Relaxed structures: Pa-3 RuSe2(100) on P42/mnm GeO2(100)

2 cells of RuSe2(100) on 6 of GeO2(100), with [01-1] along [001]; the film is strained by +4.5% and +2.4% in the plane and −1.4% along its normal. The learned potential PET-MAD placed the film on the substrate, for up to three pairs of terminations. DFT then relaxed up to 6 Å on each side of the interface, with the rest of the substrate held and the rest of the film rigid, and the same atoms of each slab alone.

The strained slab of Pa-3 RuSe2(100) alone (32 Ru and 64 Se atoms), relaxed in r2SCAN+rVV10:
96
Lattice="8.6258 0 0 0 8.7991 0 0 0 35.84" pbc="T T F"
Se 2.411 1.059 7.011
Se 5.601 2.208 7.001
Se 6.724 5.459 7.011
Se 1.288 6.607 7.001
Ru 3.45 3.141 7.755
Ru 7.646 3.28 7.758
Ru 7.763 7.54 7.755
Ru 3.334 7.679 7.758
Se 0.218 1.058 8.26
Se 1.28 4.383 8.266
Se 4.53 5.458 8.26
Se 5.593 8.783 8.266
Se 3.463 2.21 9.904
Se 6.716 3.288 9.905
Se 7.776 6.61 9.904
Se 2.403 7.688 9.905
Ru 1.298 1.081 10.571
Ru 5.619 1.076 10.57
Ru 1.306 5.476 10.57
Ru 5.611 5.481 10.571
Se 0.198 3.271 11.269
Se 3.454 4.343 11.272
Se 4.511 7.67 11.269
Se 7.767 8.743 11.272
Se 2.34 1.07 12.827
Se 5.609 2.128 12.824
Se 6.653 5.469 12.827
Se 1.296 6.528 12.824
Ru 3.456 3.275 13.516
Ru 7.768 3.276 13.517
Ru 3.455 7.676 13.517
Ru 7.769 7.675 13.516
Se 5.614 0.024 14.208
Se 0.264 1.081 14.206
Se 1.301 4.424 14.208
Se 4.576 5.481 14.206
Se 3.462 2.225 15.762
Se 6.731 3.284 15.764
Se 7.775 6.625 15.762
Se 2.418 7.683 15.764
Ru 1.305 1.078 16.451
Ru 5.614 1.078 16.451
Ru 1.301 5.477 16.451
Ru 5.618 5.478 16.451
Se 0.183 3.271 17.14
Se 3.458 4.329 17.142
Se 4.496 7.67 17.14
Se 7.771 8.728 17.142
Se 2.34 1.07 18.698
Se 5.609 2.128 18.695
Se 6.653 5.469 18.698
Se 1.296 6.528 18.695
Ru 3.456 3.275 19.388
Ru 7.768 3.276 19.388
Ru 3.455 7.676 19.388
Ru 7.769 7.675 19.388
Se 5.614 0.024 20.079
Se 0.264 1.081 20.077
Se 1.301 4.424 20.079
Se 4.576 5.481 20.077
Se 3.462 2.225 21.633
Se 6.731 3.284 21.635
Se 7.775 6.625 21.633
Se 2.418 7.683 21.635
Ru 1.305 1.078 22.322
Ru 5.614 1.078 22.323
Ru 1.301 5.477 22.323
Ru 5.618 5.478 22.322
Se 0.183 3.271 23.012
Se 3.458 4.329 23.013
Se 4.496 7.67 23.012
Se 7.771 8.728 23.013
Se 2.374 1.078 24.57
Se 5.618 2.162 24.567
Se 6.687 5.478 24.57
Se 1.305 6.562 24.567
Ru 3.471 3.279 25.262
Ru 7.773 3.288 25.259
Ru 3.46 7.687 25.259
Ru 7.784 7.679 25.262
Se 5.615 0.01 25.921
Se 0.255 1.077 25.92
Se 1.303 4.41 25.921
Se 4.568 5.476 25.92
Se 3.438 2.182 27.602
Se 6.694 3.258 27.598
Se 7.751 6.582 27.602
Se 2.381 7.657 27.598
Ru 5.609 0.939 28.07
Ru 1.173 1.079 28.071
Ru 1.297 5.339 28.07
Ru 5.486 5.478 28.071
Se 0.24 3.256 28.829
Se 3.436 4.397 28.838
Se 4.553 7.656 28.829
Se 7.749 8.797 28.838
